Relaxed structures from a DFT study of the 180° domain wall on (11-20) in wurtzite Al0.833Sc0.083Ga0.083N

They can include metastable forms and reference structures, such as a clean host or a free molecule. Learned potentials proposed many of the starting structures, and made any amorphous part.

The alloy with the wall at one place (Al100Ga10N120Sc10), relaxed in r2SCAN+rVV10:
240
Lattice="10.0256 0 -0.0005 0 10.8971 0.0094 -0.0015 2.7438 23.6755" pbc="T T T"
N 2.711 3.022 0.825
N 7.794 3.013 0.828
Al 9.771 3.027 0.834
N 0.283 4.801 0.821
Al 2.205 4.811 0.848
Al 7.297 4.848 0.817
N 5.396 5.004 0.829
N 7.877 8.399 0.833
N 2.827 8.468 0.801
Al 9.795 8.455 0.791
Al 2.248 10.241 0.834
N 0.327 10.253 0.838
Sc 4.829 3.064 0.894
Al 4.735 8.43 0.878
Ga 7.312 10.228 0.87
N 5.347 10.15 0.979
N 0.39 7.465 2.245
Al 2.26 7.533 2.315
N 2.787 0.31 2.361
N 7.896 0.284 2.445
Al 9.784 0.313 2.381
N 0.302 2.121 2.384
Al 2.198 2.097 2.371
Al 7.303 2.076 2.427
N 2.833 5.717 2.385
Al 9.77 5.71 2.362
Al 4.732 5.755 2.386
N 7.883 5.758 2.358
N 5.325 7.526 2.411
Al 7.222 7.532 2.372
Ga 4.735 11.154 2.48
N 5.435 2.035 2.556
N 2.833 8.533 3.823
N 2.828 2.956 3.939
Al 2.242 4.762 3.929
N 5.303 4.784 3.903
Ga 7.258 4.808 3.944
Al 4.755 8.46 3.945
Sc 9.8 8.456 3.944
Al 2.257 10.33 3.95
Al 4.743 2.972 4.007
N 7.891 2.968 3.987
Al 9.779 3.007 3.978
N 0.33 4.821 3.956
N 7.718 8.444 3.957
Al 7.238 10.275 3.992
N 0.377 10.423 3.973
N 5.345 10.235 4.069
Al 2.247 2.095 5.537
N 5.346 2.077 5.548
Al 7.258 2.087 5.541
N 2.88 5.519 5.5
Al 4.757 5.635 5.486
N 5.253 7.489 5.522
Al 7.208 7.537 5.534
N 2.843 11.188 5.546
N 7.865 11.188 5.537
Al 9.769 11.226 5.546
N 0.347 2.124 5.555
N 7.854 5.748 5.555
Al 9.757 5.695 5.551
Sc 2.372 7.509 5.563
Al 4.747 11.19 5.564
N 0.311 7.471 5.653
N 5.413 4.711 6.961
N 2.834 2.973 7.127
Al 4.75 2.964 7.089
N 7.871 2.976 7.106
Al 9.768 2.989 7.124
N 0.3 4.794 7.123
Al 2.217 4.77 7.076
Al 7.284 4.772 7.07
Ga 4.746 8.533 7.135
N 7.846 8.493 7.051
Al 9.754 8.465 7.13
N 0.315 10.29 7.11
Al 2.223 10.329 7.129
Al 7.274 10.302 7.106
N 5.379 10.355 7.121
N 2.812 8.58 7.242
N 2.788 5.814 8.533
Sc 4.863 5.731 8.65
N 0.333 2.094 8.695
Al 2.245 2.061 8.683
N 5.362 2.104 8.653
Al 7.263 2.093 8.67
N 7.773 5.681 8.682
Al 9.718 5.731 8.672
N 0.285 7.554 8.7
Al 2.201 7.593 8.699
Ga 7.285 7.595 8.68
N 5.363 7.693 8.735
N 2.845 11.183 8.689
Al 4.754 11.199 8.691
N 7.856 11.185 8.683
Al 9.759 11.186 8.684
Al 4.775 2.935 10.244
N 7.848 2.986 10.247
N 0.347 10.286 10.243
N 5.346 10.277 10.246
N 2.893 2.859 10.252
Al 9.739 2.994 10.26
N 0.2 4.818 10.251
Sc 2.267 4.814 10.256
Al 7.26 4.785 10.31
N 2.819 8.477 10.266
Al 4.718 8.513 10.275
N 7.9 8.53 10.261
Al 9.778 8.485 10.26
Al 2.241 10.282 10.251
Al 7.248 10.298 10.252
N 5.338 4.74 10.423
N 5.384 1.967 11.687
Al 2.27 2.034 11.803
N 0.352 2.089 11.804
Al 7.277 2.053 11.782
N 7.844 5.732 11.823
Al 9.755 5.78 11.8
N 0.328 7.552 11.774
Al 2.246 7.582 11.812
N 5.283 7.596 11.806
Ga 7.269 7.557 11.796
N 2.824 11.158 11.813
Al 4.748 11.153 11.785
N 7.867 11.187 11.787
Al 9.78 11.204 11.784
N 2.826 5.843 11.906
Al 4.739 5.823 11.855
N 2.432 3.042 13.436
Sc 5.291 3.042 13.419
N 7.409 3.022 13.41
Al 0.448 3.053 13.431
N 9.894 4.814 13.428
Al 0.411 8.478 13.414
Al 7.937 10.275 13.445
N 9.854 10.252 13.423
Al 7.956 4.801 13.463
Al 2.911 4.885 13.506
N 4.808 4.997 13.503
N 2.334 8.494 13.452
Al 5.42 8.504 13.466
N 7.322 8.518 13.491
Al 2.929 10.256 13.464
N 4.844 10.273 13.46
N 9.794 7.474 14.838
N 7.328 11.24 14.947
Al 2.927 2.107 15.029
Al 7.95 2.133 14.975
N 9.855 2.19 14.979
Al 0.418 5.726 14.977
N 7.346 5.731 15.002
N 2.316 5.771 15.044
Al 5.448 5.789 15.021
Al 7.929 7.529 14.954
Al 2.951 7.575 14.973
N 4.862 7.586 15.018
Ga 0.445 11.246 14.971
N 2.386 11.214 14.987
Al 5.433 11.177 15.006
N 4.799 2.032 15.125
N 4.843 4.825 16.535
Sc 0.307 8.487 16.548
N 2.372 8.55 16.466
Al 0.413 3.041 16.577
N 2.316 3.01 16.565
Al 5.439 3.013 16.577
N 7.353 3.02 16.563
Al 2.923 4.805 16.569
Al 7.944 4.829 16.567
N 9.84 4.847 16.563
N 7.435 8.427 16.575
Al 5.49 8.472 16.569
Al 2.962 10.32 16.56
N 4.883 10.265 16.577
Ga 7.918 10.345 16.576
N 9.842 10.463 16.609
Al 2.929 2.124 18.135
N 4.833 2.108 18.103
Al 7.941 2.136 18.145
N 2.272 5.599 18.134
Al 5.466 5.699 18.087
N 4.977 7.517 18.108
N 2.343 11.214 18.136
Al 5.423 11.218 18.119
N 9.846 2.159 18.156
Al 0.395 5.686 18.171
N 7.373 5.713 18.151
Al 7.946 7.527 18.189
Sc 2.894 7.556 18.174
N 7.318 11.24 18.195
Al 0.437 11.264 18.167
N 9.861 7.484 18.295
Al 5.427 3.002 19.638
N 4.784 4.762 19.553
N 4.799 10.318 19.642
Al 0.415 3.026 19.726
N 2.302 2.998 19.708
N 7.346 3.03 19.718
Al 2.896 4.785 19.695
Al 7.972 4.826 19.725
Ga 5.471 8.52 19.703
N 7.431 8.493 19.736
Al 2.903 10.334 19.733
Al 7.968 10.316 19.714
N 9.862 10.325 19.709
N 9.865 4.817 19.753
Al 0.399 8.502 19.786
N 2.274 8.573 19.851
N 4.757 12.979 21.108
Sc 5.386 5.812 21.218
Ga 5.445 11.2 21.244
Al 0.424 5.77 21.3
N 2.352 5.785 21.265
N 7.469 5.771 21.291
Al 8 7.584 21.312
N 9.882 7.58 21.345
N 4.769 7.759 21.338
Al 0.427 11.214 21.289
N 2.318 11.22 21.301
N 7.401 11.219 21.286
Al 2.888 13.007 21.255
Al 7.969 13.026 21.284
N 9.869 13.02 21.296
Al 2.889 7.64 21.357
Al 0.413 3.046 22.849
N 2.37 3.033 22.84
N 7.431 3.052 22.831
Al 7.977 4.834 22.843
N 4.729 4.86 22.826
N 7.387 8.515 22.819
Al 5.464 8.606 22.846
Al 2.922 10.301 22.835
Al 7.961 10.289 22.827
N 9.87 10.304 22.815
Sc 5.318 2.969 22.851
N 9.905 4.846 22.868
Al 2.84 4.858 22.851
Al 0.412 8.528 22.868
N 2.323 8.528 22.905
N 4.847 10.348 22.871

The alloy with the wall at one place (Al100Ga10N120Sc10), relaxed in r2SCAN+rVV10:
240
Lattice="10.0255 0 -0.0056 0 10.8971 0.0092 -0.0136 2.7434 23.6741" pbc="T T T"
N 2.775 3.019 0.771
Sc 4.899 3.042 0.786
N 7.742 3.009 0.816
Al 9.72 3.016 0.809
N 0.257 4.779 0.825
Al 7.302 4.85 0.842
N 2.862 8.492 0.813
Al 4.764 8.479 0.823
Al 9.763 8.459 0.795
N 0.329 10.227 0.803
Al 2.248 10.241 0.828
Al 7.249 10.247 0.827
N 5.336 10.255 0.823
Al 2.196 4.798 0.876
N 5.409 4.999 0.852
N 7.841 8.479 0.878
N 0.383 7.46 2.234
N 2.831 0.319 2.334
N 7.82 0.299 2.343
Al 2.23 2.107 2.333
Al 2.258 7.531 2.297
Ga 9.759 0.32 2.35
Al 7.253 2.088 2.411
N 0.325 2.167 2.36
N 2.833 5.714 2.405
N 7.868 5.747 2.392
Al 9.76 5.709 2.359
Al 4.734 5.764 2.379
Al 7.211 7.531 2.375
N 5.318 7.558 2.372
Al 4.728 11.163 2.374
N 5.381 2.009 2.486
N 2.808 8.529 3.814
N 2.825 2.97 3.92
Al 4.738 2.985 3.94
N 7.862 3.012 3.949
Al 2.235 4.769 3.947
N 5.352 4.793 3.884
Al 7.257 4.815 3.935
Al 4.725 8.463 3.91
Sc 9.799 8.461 3.931
Al 2.27 10.34 3.921
N 5.251 10.261 3.944
Al 9.766 3.02 3.95
N 0.325 4.83 3.956
N 7.722 8.409 3.962
Ga 7.205 10.282 3.958
N 0.39 10.419 3.984
N 0.339 2.134 5.528
Al 2.24 2.1 5.516
N 5.335 2.084 5.473
Al 7.244 2.113 5.507
N 2.882 5.526 5.53
Al 4.765 5.635 5.455
N 7.828 5.725 5.504
Al 9.734 5.698 5.537
N 5.245 7.49 5.486
Al 7.202 7.525 5.537
N 2.829 11.188 5.533
Al 4.727 11.198 5.491
N 7.865 11.219 5.541
Al 9.767 11.236 5.527
Sc 2.351 7.511 5.552
N 0.289 7.471 5.65
N 5.407 4.727 6.942
Al 4.745 2.974 7.013
N 5.38 10.31 7.007
N 2.825 2.976 7.111
N 7.874 3.002 7.063
Al 9.758 3.004 7.085
N 0.293 4.802 7.108
Al 2.197 4.764 7.101
Al 7.281 4.798 7.061
Ga 4.744 8.513 7.104
N 7.819 8.467 7.081
Al 9.728 8.463 7.118
N 0.296 10.285 7.085
Al 2.2 10.318 7.107
Al 7.268 10.285 7.08
N 2.804 8.552 7.252
N 5.419 2.054 8.479
Al 7.286 2.08 8.6
Sc 4.771 5.787 8.587
N 7.827 5.763 8.636
Ga 4.721 11.179 8.613
N 0.296 2.1 8.664
Al 2.199 2.109 8.683
N 2.684 5.744 8.662
Al 9.75 5.747 8.662
N 0.269 7.566 8.698
Al 2.159 7.572 8.721
Al 7.28 7.603 8.689
N 5.408 7.726 8.726
N 2.769 11.216 8.668
N 7.847 11.172 8.664
Al 9.74 11.187 8.654
Sc 4.863 2.943 10.223
N 2.736 3.01 10.249
N 7.804 3.024 10.17
Al 9.754 3.025 10.208
N 0.265 4.822 10.236
Al 2.192 4.799 10.223
N 5.435 4.839 10.196
Al 7.326 4.843 10.214
N 2.768 8.491 10.229
N 7.847 8.501 10.242
Al 9.755 8.511 10.226
Al 4.695 8.575 10.226
N 0.303 10.283 10.183
Al 2.215 10.27 10.196
N 5.306 10.321 10.243
Al 7.228 10.268 10.208
Al 0.398 11.196 11.828
N 2.317 11.175 11.849
Al 2.853 2.07 11.91
Ga 7.905 2.081 11.894
N 9.893 2.103 11.866
Al 0.392 5.768 11.874
N 2.368 5.758 11.869
Sc 5.344 5.803 11.94
N 7.461 5.756 11.873
N 9.883 7.545 11.852
Al 2.872 7.586 11.879
Al 7.959 7.551 11.876
N 4.771 7.739 11.882
Al 5.395 11.171 11.928
N 7.302 11.169 11.874
N 4.754 1.989 12.027
N 9.775 10.194 13.254
N 2.289 3.028 13.435
Al 0.401 3.063 13.422
Al 7.961 4.844 13.434
N 9.858 4.864 13.422
Al 0.418 8.45 13.396
N 2.311 8.479 13.439
Al 5.407 8.497 13.443
N 7.3 8.47 13.392
Al 2.928 10.287 13.393
Al 7.909 10.253 13.38
Ga 5.399 2.988 13.515
N 7.346 3.055 13.464
Al 2.866 4.814 13.455
N 4.838 10.278 13.48
N 4.731 4.779 13.6
N 2.331 11.258 14.88
Al 2.91 2.136 15.001
Al 7.908 2.162 15.032
N 9.78 2.293 15.005
Al 0.404 5.745 15.016
N 2.296 5.72 15.008
N 7.307 5.691 15.008
Al 2.902 7.512 14.974
N 4.824 7.535 14.973
Ga 7.923 7.545 14.994
N 9.87 7.561 14.977
Sc 0.273 11.207 14.97
Al 5.467 11.183 15.019
N 7.43 11.193 14.996
N 4.821 2.055 15.117
Al 5.397 5.72 15.061
N 2.262 8.306 16.534
Al 5.433 8.419 16.538
N 2.299 3.031 16.574
Al 5.405 3.032 16.609
N 7.309 3.035 16.599
Al 0.393 3.073 16.59
Al 2.897 4.831 16.579
N 4.803 4.816 16.598
Al 7.918 4.835 16.587
N 9.823 4.872 16.588
Al 0.387 8.4 16.596
N 7.333 8.457 16.618
N 4.944 10.238 16.552
Sc 2.865 10.27 16.59
Al 7.921 10.258 16.61
N 9.838 10.199 16.715
N 4.77 7.472 18.014
N 9.82 2.144 18.144
Al 5.404 5.713 18.131
N 7.317 5.737 18.149
Al 2.88 7.499 18.094
N 7.378 11.237 18.128
Al 7.922 2.148 18.157
Al 2.885 2.167 18.167
N 4.79 2.189 18.167
Al 0.397 5.726 18.173
N 2.298 5.7 18.169
Al 7.952 7.527 18.151
N 9.844 7.521 18.162
Al 0.38 11.229 18.206
Ga 5.426 11.25 18.15
N 2.255 11.315 18.25
N 2.329 8.548 19.582
Al 0.396 3.03 19.726
N 2.299 3.024 19.734
Al 5.4 3.042 19.736
N 7.311 3.033 19.725
Al 2.902 4.804 19.724
Al 7.908 4.834 19.714
N 9.805 4.826 19.719
N 4.818 4.853 19.709
N 7.445 8.423 19.727
Al 0.405 8.486 19.692
Sc 5.363 8.471 19.711
Ga 7.958 10.301 19.733
Al 2.861 10.369 19.736
N 9.9 10.305 19.763
N 4.746 10.423 19.753
N 2.236 5.583 21.293
Al 0.367 5.695 21.308
Al 5.433 5.714 21.284
N 7.345 5.744 21.289
Al 7.987 7.541 21.302
N 9.928 7.556 21.303
Al 0.418 11.228 21.321
N 2.305 11.223 21.331
Al 5.383 11.254 21.299
N 7.273 11.268 21.279
Al 2.896 13.024 21.301
N 4.793 13.027 21.286
Al 7.921 13.039 21.289
N 9.82 13.022 21.285
N 4.85 7.489 21.446
Sc 2.785 7.551 21.357
N 4.797 4.731 22.721
Al 0.382 3.044 22.84
Al 5.402 3.005 22.818
N 7.324 3.026 22.839
Al 2.886 4.766 22.832
Al 7.882 4.806 22.84
N 7.385 8.46 22.823
N 4.838 10.315 22.831
Ga 7.882 10.306 22.829
N 9.85 10.318 22.828
N 2.299 3.01 22.85
N 9.789 4.816 22.859
Al 0.359 8.539 22.89
Al 5.454 8.552 22.859
Al 2.904 10.324 22.868
N 2.253 8.608 23.01

The alloy with the wall at one place (Al100Ga10N120Sc10), relaxed in r2SCAN+rVV10:
240
Lattice="10.0256 0 0 0 10.8971 0 -0.0269 2.7635 23.6717" pbc="T T T"
N 2.777 3.018 0.77
Sc 4.902 3.041 0.784
N 7.744 3.008 0.816
Al 9.722 3.015 0.815
N 0.259 4.778 0.824
Al 7.304 4.849 0.841
N 5.41 4.998 0.85
N 2.865 8.491 0.813
Al 4.766 8.478 0.822
Al 9.765 8.459 0.8
N 0.331 10.226 0.803
Al 2.25 10.241 0.828
Al 7.251 10.247 0.826
N 5.337 10.254 0.822
Al 2.198 4.797 0.874
N 7.843 8.479 0.877
N 0.385 7.46 2.234
N 2.833 0.318 2.335
N 7.822 0.298 2.342
Al 2.232 2.106 2.332
Al 2.26 7.529 2.297
Ga 9.761 0.319 2.356
Al 7.255 2.087 2.411
N 0.327 2.167 2.361
N 2.835 5.713 2.404
N 7.87 5.746 2.392
Al 9.761 5.708 2.364
Al 4.736 5.763 2.377
Al 7.213 7.53 2.375
N 5.32 7.556 2.371
Al 4.73 11.161 2.365
N 5.383 2.007 2.484
N 2.809 8.527 3.816
N 2.827 2.969 3.919
Al 4.741 2.982 3.939
N 7.864 3.011 3.949
Al 2.238 4.769 3.945
N 5.354 4.791 3.881
Al 7.259 4.815 3.935
Al 4.726 8.461 3.91
Sc 9.803 8.46 3.938
Al 2.272 10.338 3.923
N 5.253 10.259 3.943
Al 9.767 3.02 3.957
N 0.326 4.829 3.955
N 7.724 8.408 3.962
Ga 7.207 10.281 3.958
N 0.393 10.418 3.985
N 0.339 2.135 5.53
Al 2.24 2.099 5.512
N 5.338 2.08 5.471
Al 7.247 2.11 5.508
N 2.884 5.527 5.527
Al 4.767 5.632 5.451
N 7.83 5.725 5.506
Al 9.736 5.7 5.538
N 5.244 7.489 5.485
Al 7.202 7.524 5.535
N 2.83 11.186 5.537
Al 4.728 11.197 5.488
N 7.869 11.217 5.539
Al 9.77 11.237 5.532
Sc 2.356 7.512 5.556
N 0.294 7.472 5.653
N 5.413 4.715 6.932
Al 4.741 2.976 7.009
N 5.387 10.305 7.003
N 2.832 2.981 7.102
N 7.878 3.002 7.066
Al 9.759 3.005 7.101
N 0.297 4.8 7.101
Al 2.197 4.766 7.103
Al 7.282 4.793 7.064
Ga 4.74 8.514 7.106
N 7.826 8.47 7.078
Al 9.726 8.469 7.128
N 0.304 10.283 7.087
Al 2.202 10.316 7.12
Al 7.271 10.286 7.083
N 2.81 8.557 7.262
N 5.39 2.062 8.473
Al 2.233 2.085 8.646
Al 7.287 2.077 8.591
N 7.801 5.748 8.64
N 2.668 5.759 8.639
Sc 4.792 5.795 8.565
Al 9.775 5.761 8.636
Ga 4.754 11.188 8.591
N 7.843 11.192 8.632
Al 9.761 11.215 8.632
N 0.315 2.1 8.65
N 0.24 7.568 8.687
Al 2.165 7.561 8.698
Al 7.303 7.579 8.662
N 5.41 7.71 8.689
N 2.764 11.21 8.664
N 7.415 3.03 10.232
Al 0.415 3.028 10.3
N 2.369 3.009 10.31
Sc 5.292 2.95 10.302
Al 2.82 4.84 10.302
N 4.706 4.843 10.312
Al 7.973 4.806 10.294
N 9.901 4.822 10.286
Al 0.367 8.51 10.325
N 2.28 8.495 10.323
N 7.394 8.495 10.328
Al 5.462 8.575 10.328
Al 2.9 10.261 10.295
N 4.819 10.31 10.328
Al 7.937 10.281 10.293
N 9.849 10.294 10.27
Ga 7.951 2.102 11.847
N 7.46 5.741 11.847
Al 0.41 5.757 11.848
Al 0.42 11.171 11.807
N 2.306 11.167 11.835
N 7.296 11.165 11.836
Al 2.859 2.077 11.905
N 9.912 2.104 11.867
N 2.331 5.773 11.875
Sc 5.379 5.796 11.916
N 9.859 7.548 11.851
Al 2.886 7.609 11.85
Al 7.972 7.563 11.852
N 4.766 7.749 11.85
Al 5.402 11.16 11.9
N 4.73 1.985 12.015
N 9.777 10.194 13.267
N 2.296 3.032 13.44
Al 0.405 3.066 13.437
Al 7.964 4.84 13.435
N 9.862 4.867 13.424
Al 0.417 8.446 13.406
N 2.318 8.477 13.44
Al 5.4 8.494 13.444
N 7.299 8.463 13.39
Al 2.929 10.288 13.401
Al 7.902 10.255 13.379
Ga 5.402 2.989 13.507
N 7.355 3.046 13.451
Al 2.867 4.824 13.456
N 4.846 10.282 13.476
N 4.739 4.792 13.584
N 2.334 11.263 14.881
Al 2.915 2.14 15.001
Al 7.907 2.163 15.025
N 9.78 2.294 15.014
Al 0.406 5.745 15.013
N 2.299 5.721 15.011
N 7.309 5.691 15.003
Al 2.902 7.513 14.973
N 4.824 7.535 14.972
Ga 7.923 7.545 14.991
N 9.87 7.558 14.987
Sc 0.274 11.209 14.971
Al 5.468 11.184 15.015
N 7.429 11.193 14.992
N 4.826 2.06 15.111
Al 5.399 5.723 15.054
N 2.263 8.307 16.535
Al 5.434 8.421 16.537
N 2.301 3.031 16.575
Al 5.408 3.034 16.606
N 7.311 3.035 16.596
Al 0.394 3.073 16.593
Al 2.899 4.832 16.58
N 4.806 4.817 16.593
Al 7.92 4.835 16.584
N 9.825 4.872 16.593
Al 0.388 8.4 16.597
N 7.333 8.457 16.617
N 4.945 10.24 16.55
Sc 2.866 10.27 16.59
Al 7.922 10.258 16.607
N 9.839 10.199 16.721
N 4.771 7.473 18.013
Al 5.406 5.713 18.127
N 7.319 5.737 18.147
Al 2.881 7.5 18.094
Al 7.953 7.528 18.15
N 7.379 11.237 18.126
Ga 5.428 11.25 18.148
Al 7.923 2.148 18.155
N 9.821 2.144 18.151
Al 2.887 2.167 18.167
N 4.792 2.189 18.164
Al 0.399 5.726 18.172
N 2.3 5.7 18.169
N 9.846 7.521 18.168
Al 0.381 11.229 18.205
N 2.256 11.316 18.251
N 2.331 8.549 19.582
Al 0.397 3.03 19.726
N 2.301 3.024 19.734
Al 5.402 3.042 19.733
N 7.312 3.032 19.723
Al 2.903 4.804 19.724
Al 7.909 4.834 19.712
N 9.806 4.826 19.724
N 4.82 4.854 19.706
N 7.446 8.423 19.727
Al 0.407 8.486 19.692
Sc 5.365 8.471 19.71
Ga 7.959 10.301 19.732
Al 2.863 10.369 19.736
N 9.902 10.304 19.769
N 4.748 10.423 19.752
N 2.238 5.583 21.293
Al 0.368 5.695 21.307
Al 5.435 5.714 21.282
N 7.347 5.744 21.288
Al 7.989 7.541 21.301
N 9.93 7.556 21.308
Al 0.42 11.227 21.321
N 2.307 11.223 21.331
Al 5.385 11.254 21.297
N 7.275 11.268 21.278
Al 2.898 13.024 21.301
N 4.795 13.027 21.284
Al 7.923 13.039 21.288
N 9.822 13.022 21.291
N 4.851 7.489 21.445
Sc 2.787 7.55 21.356
N 4.798 4.731 22.719
Al 0.384 3.044 22.84
Al 5.404 3.005 22.817
N 7.325 3.026 22.838
Al 2.888 4.765 22.831
Al 7.884 4.806 22.839
N 7.387 8.46 22.822
N 4.839 10.314 22.829
Ga 7.884 10.306 22.828
N 9.852 10.318 22.833
N 2.301 3.01 22.85
N 9.791 4.815 22.864
Al 0.361 8.539 22.889
Al 5.456 8.552 22.857
Al 2.906 10.324 22.867
N 2.255 8.607 23.009

The alloy with the wall at one place (Al100Ga10N120Sc10), relaxed in r2SCAN+rVV10:
240
Lattice="10.0256 0 0 0 10.8971 0 -0.0269 2.7635 23.6717" pbc="T T T"
N 2.782 3.018 0.776
Sc 4.906 3.042 0.791
N 7.749 3.009 0.82
Al 9.727 3.016 0.819
N 0.265 4.779 0.828
Al 7.309 4.85 0.845
N 2.87 8.491 0.817
Al 4.771 8.479 0.826
Al 9.77 8.459 0.804
N 0.336 10.227 0.807
Al 2.255 10.242 0.833
Al 7.256 10.248 0.831
N 5.342 10.256 0.828
Al 2.204 4.798 0.88
N 5.415 4.999 0.855
N 7.848 8.48 0.88
N 0.389 7.46 2.237
N 2.838 0.319 2.34
N 7.827 0.3 2.346
Al 2.236 2.107 2.338
Al 2.264 7.531 2.301
Ga 9.766 0.32 2.36
Al 7.26 2.088 2.416
N 0.331 2.167 2.365
N 2.839 5.715 2.411
N 7.874 5.747 2.395
Al 9.766 5.709 2.368
Al 4.74 5.764 2.383
Al 7.218 7.531 2.378
N 5.324 7.558 2.376
Al 4.734 11.163 2.37
N 5.387 2.01 2.493
N 2.813 8.528 3.82
N 2.831 2.97 3.926
Al 4.744 2.985 3.948
N 5.357 4.793 3.889
Al 7.262 4.816 3.937
Al 4.731 8.464 3.914
Sc 9.807 8.461 3.941
Al 2.276 10.34 3.927
N 5.257 10.262 3.95
N 7.867 3.013 3.954
Al 9.771 3.02 3.96
N 0.33 4.829 3.96
Al 2.241 4.77 3.953
N 7.73 8.41 3.963
Ga 7.212 10.282 3.961
N 0.397 10.419 3.989
N 0.343 2.135 5.532
Al 2.244 2.101 5.52
N 5.339 2.084 5.484
Al 7.248 2.113 5.513
N 2.886 5.528 5.538
Al 4.769 5.637 5.46
N 7.834 5.726 5.505
Al 9.74 5.698 5.545
N 5.25 7.493 5.488
Al 7.209 7.526 5.537
N 2.834 11.188 5.54
Al 4.732 11.199 5.497
N 7.872 11.22 5.542
Al 9.774 11.236 5.537
Sc 2.359 7.513 5.561
N 0.298 7.47 5.655
N 5.408 4.729 6.946
Al 4.751 2.974 7.026
N 5.386 10.316 7.017
N 2.83 2.976 7.116
N 7.87 3.003 7.069
Al 9.754 3.002 7.095
N 0.297 4.799 7.11
Al 2.2 4.765 7.113
Al 7.283 4.8 7.062
Ga 4.754 8.514 7.11
N 7.829 8.471 7.077
Al 9.739 8.463 7.129
N 0.306 10.282 7.088
Al 2.21 10.318 7.119
Al 7.275 10.289 7.082
N 2.815 8.554 7.264
N 5.414 2.072 8.513
Al 7.289 2.088 8.616
Sc 4.779 5.776 8.595
N 7.829 5.763 8.631
Ga 4.73 11.184 8.623
N 0.285 2.095 8.662
Al 2.18 2.105 8.671
N 2.68 5.74 8.68
Al 9.754 5.75 8.659
N 0.28 7.573 8.704
Al 2.179 7.577 8.732
Al 7.293 7.602 8.675
N 5.417 7.72 8.723
N 2.769 11.212 8.685
N 7.852 11.173 8.659
Al 9.75 11.178 8.659
Sc 4.752 2.952 10.239
N 7.849 3.022 10.191
Al 9.754 3.002 10.246
N 5.47 4.818 10.209
Al 7.324 4.841 10.218
N 7.868 8.498 10.246
N 0.33 10.281 10.215
Al 2.223 10.282 10.249
Al 7.235 10.289 10.223
N 2.665 3.02 10.254
N 0.235 4.835 10.255
Al 2.142 4.835 10.272
N 2.821 8.476 10.276
Al 9.752 8.486 10.266
Al 4.728 8.556 10.252
N 5.34 10.329 10.263
Al 9.74 11.186 11.74
N 0.262 2.083 11.819
Al 2.186 2.065 11.814
Ga 7.287 2.086 11.806
N 2.749 5.731 11.817
N 7.765 5.787 11.815
Al 9.729 5.784 11.794
N 0.308 7.537 11.782
Al 2.234 7.528 11.796
Al 7.261 7.612 11.784
N 5.358 7.75 11.788
N 2.815 11.19 11.785
Al 4.741 11.172 11.832
N 7.834 11.159 11.766
N 5.32 2.004 11.934
Sc 4.878 5.791 11.858
N 9.82 10.17 13.304
N 2.297 3.027 13.445
Al 0.374 3.088 13.446
N 9.838 4.871 13.438
Al 0.415 8.446 13.431
N 2.34 8.461 13.444
Al 7.927 10.248 13.413
Al 2.912 10.251 13.429
N 7.385 3.068 13.487
Al 2.868 4.793 13.47
Al 7.926 4.842 13.471
Al 5.429 8.524 13.475
N 7.336 8.496 13.453
N 4.842 10.277 13.486
Ga 5.41 3.006 13.558
N 4.763 4.778 13.622
N 2.339 11.253 14.884
Al 2.912 2.132 14.991
Al 7.925 2.166 15.032
N 9.791 2.294 15.022
Al 0.412 5.74 15.009
N 2.303 5.714 15.006
N 7.308 5.705 15.026
Al 2.916 7.504 14.966
N 4.83 7.537 14.971
Ga 7.944 7.546 15.008
N 9.882 7.548 14.995
Sc 0.293 11.213 14.971
Al 5.478 11.184 15.004
N 7.433 11.206 14.994
N 4.817 2.049 15.115
Al 5.41 5.731 15.065
N 2.275 8.303 16.532
Al 5.444 8.422 16.541
N 4.956 10.241 16.547
N 2.309 3.027 16.575
Al 5.41 3.033 16.61
N 7.314 3.036 16.602
Al 0.404 3.074 16.598
Al 2.905 4.828 16.582
N 4.811 4.818 16.601
Al 7.927 4.835 16.596
N 9.832 4.871 16.596
Al 0.401 8.4 16.601
N 7.342 8.46 16.628
Sc 2.878 10.267 16.595
Al 7.93 10.261 16.611
N 9.847 10.198 16.721
N 4.779 7.473 18.015
Al 5.413 5.713 18.134
Al 2.889 7.498 18.094
Ga 5.436 11.249 18.149
N 7.387 11.238 18.13
Al 7.93 2.15 18.16
N 9.828 2.144 18.154
Al 2.894 2.165 18.169
N 4.798 2.188 18.168
Al 0.406 5.726 18.175
N 2.307 5.699 18.171
N 7.326 5.738 18.155
Al 7.961 7.529 18.158
N 9.854 7.521 18.172
Al 0.388 11.227 18.207
N 2.264 11.314 18.253
N 2.339 8.548 19.584
Al 0.404 3.029 19.73
N 2.307 3.024 19.737
Al 5.408 3.042 19.738
N 7.319 3.033 19.728
Al 2.909 4.803 19.727
Al 7.916 4.834 19.719
N 9.813 4.826 19.728
N 4.826 4.854 19.712
N 7.453 8.424 19.734
Al 0.414 8.486 19.696
Sc 5.371 8.471 19.714
Ga 7.966 10.301 19.735
Al 2.869 10.368 19.739
N 9.909 10.304 19.772
N 4.755 10.423 19.754
N 2.244 5.583 21.297
Al 0.375 5.695 21.311
Al 5.44 5.714 21.288
N 7.353 5.744 21.294
Al 7.995 7.541 21.307
N 9.937 7.556 21.313
Al 0.426 11.227 21.324
N 2.313 11.222 21.334
Al 5.391 11.254 21.3
N 7.281 11.268 21.282
Al 2.904 13.024 21.305
N 4.801 13.027 21.288
Al 7.928 13.039 21.293
N 9.828 13.022 21.295
N 4.857 7.49 21.449
Sc 2.792 7.551 21.36
N 4.804 4.731 22.725
Al 0.39 3.044 22.844
Al 5.409 3.005 22.822
N 7.331 3.026 22.842
Al 2.894 4.766 22.836
Al 7.889 4.806 22.844
N 7.392 8.46 22.827
N 4.845 10.315 22.834
Ga 7.89 10.306 22.831
N 9.858 10.318 22.837
N 2.306 3.01 22.854
N 9.796 4.816 22.869
Al 0.367 8.539 22.893
Al 5.461 8.553 22.862
Al 2.911 10.324 22.872
N 2.261 8.607 23.014
